Relaxed structures: R-3 MgPdF6(01-12) on Pnnm FeP2(010)

1 cell of MgPdF6(01-12) on 2 of FeP2(010), with [2-1-10] along [100]; the film is strained by +2.1% and +1.2% in the plane and −0.2% along its normal. The learned potential PET-MAD placed the film on the substrate, for up to three pairs of terminations. DFT then relaxed up to 6 Å on each side of the interface, with the rest of the substrate held and the rest of the film rigid, and the same atoms of each slab alone.

The interface (36 F, 16 Fe, 6 Mg, 32 P and 6 Pd atoms), relaxed in r2SCAN+rVV10:
96
Lattice="0 4.9182 0 -5.4215 0 0 0 0 57.6" pbc="T T F"
P -5.42 4.105 6.641
P -2.709 4.105 6.641
Fe -4.067 2.541 7.476
Fe -1.356 2.541 7.476
P -5.421 0.899 8.088
P -2.71 0.899 8.088
P -4.066 3.309 9.459
P -1.356 3.309 9.459
Fe -5.421 0.005 10.174
Fe -2.71 0.005 10.174
P -4.065 1.607 10.903
P -1.354 1.607 10.903
P -2.711 4.078 12.23
P 0 4.078 12.23
Fe -4.066 2.459 12.964
Fe -1.355 2.459 12.964
P -2.711 0.84 13.699
P 0 0.84 13.699
P -4.066 3.299 15.04
P -1.355 3.299 15.04
Fe -2.711 0 15.775
Fe 0 0 15.775
P -4.066 1.619 16.509
P -1.355 1.619 16.509
P -2.711 4.078 17.851
P 0 4.078 17.851
Fe -4.066 2.459 18.585
Fe -1.355 2.459 18.585
P -2.711 0.84 19.32
P 0 0.84 19.32
P -4.066 3.299 20.661
P -1.355 3.299 20.661
Fe -2.711 0 21.396
Fe 0 0 21.396
P -4.066 1.619 22.131
P -1.355 1.619 22.131
P -5.417 4.075 23.47
P -2.711 4.075 23.47
Fe -4.065 2.463 24.193
Fe -1.352 2.455 24.211
P -5.401 0.843 24.94
P -2.725 0.845 24.937
P -4.065 3.273 26.293
P -1.346 3.362 26.255
Fe -5.407 0.048 26.969
Fe -2.717 0.039 26.958
P -1.354 1.607 27.552
P -4.057 1.654 27.838
F -2.751 4.155 28.754
F -5.393 4.307 28.849
F -1.323 1.994 29.076
Pd -1.433 4.442 30.211
F -2.948 4.444 31.429
F -0.162 4.83 31.633
Mg -4.067 0.479 32.643
F -4.638 2.214 33.134
F -2.138 1.333 33.154
F -2.988 4.109 34.198
F -0.107 4.677 34.301
Pd -1.8 0.611 34.871
Mg -4.538 2.991 34.868
F -3.446 1.425 35.411
F -0.798 2.152 35.41
F -1.568 4.784 36.648
F -4.302 3.78 36.702
F -5.074 1.495 37.935
F -2.425 2.223 37.94
Mg -1.36 0.594 38.457
Pd -4.072 3.053 38.458
F -0.296 3.885 38.977
F -3.069 4.611 38.976
F -3.839 2.325 40.213
F -1.152 1.321 40.268
F -1.923 3.954 41.5
F -4.696 4.682 41.506
Pd -0.921 0.594 42.023
Mg -3.631 3.053 42.023
F -2.567 1.425 42.543
F -5.34 2.152 42.542
F -3.423 3.78 43.833
F -0.688 4.784 43.779
F -4.194 1.495 45.066
F -1.546 2.223 45.072
Mg -0.485 0.606 45.626
Pd -3.197 3.05 45.582
F -4.834 3.898 46.128
F -2.185 4.587 46.141
F -2.982 2.276 47.32
F -0.294 1.31 47.465
F -1.177 4.021 48.829
F -3.887 4.653 48.811
Mg -2.845 3.004 49.088
Pd -0.107 0.627 49.299
F -1.734 1.539 49.802
F -4.466 2.159 49.785
F -5.348 4.879 51.029

The strained slab of R-3 MgPdF6(01-12) alone (36 F, 6 Mg and 6 Pd atoms), relaxed in r2SCAN+rVV10:
48
Lattice="0 4.9182 0 -5.4215 0 0 0 0 35.84" pbc="T T F"
F -5.031 3.667 7.142
F -0.499 1.484 8.393
F -3.234 2.098 8.373
Pd -4.856 3.011 8.873
Mg -2.126 0.626 9.066
F -1.073 3.909 9.345
F -3.787 4.54 9.335
F -4.658 2.332 10.703
F -1.971 1.344 10.841
F -2.764 3.964 12.028
F -0.12 4.654 12.044
Mg -4.469 3.022 12.527
Pd -1.756 0.582 12.579
F -3.407 1.407 13.09
F -0.758 2.134 13.088
F -1.528 4.766 14.326
F -4.263 3.762 14.38
F -5.034 1.477 15.613
F -2.386 2.205 15.618
Mg -1.32 0.576 16.136
Pd -4.032 3.035 16.136
F -0.257 3.866 16.655
F -3.029 4.593 16.654
F -1.112 1.303 17.946
F -3.799 2.307 17.891
F -1.884 3.936 19.178
F -4.657 4.664 19.184
Pd -0.882 0.576 19.702
Mg -3.591 3.035 19.701
F -2.527 1.407 20.221
F -5.3 2.134 20.22
F -3.383 3.762 21.512
F -0.649 4.766 21.457
F -4.155 1.477 22.744
F -1.506 2.205 22.75
Mg -0.446 0.588 23.304
Pd -3.158 3.031 23.26
F -4.795 3.88 23.806
F -2.145 4.569 23.819
F -2.942 2.259 24.998
F -0.254 1.292 25.144
F -1.138 4.003 26.507
F -3.847 4.635 26.489
Mg -2.805 2.986 26.766
Pd -0.067 0.61 26.978
F -1.695 1.521 27.48
F -4.426 2.141 27.463
F -5.309 4.861 28.707
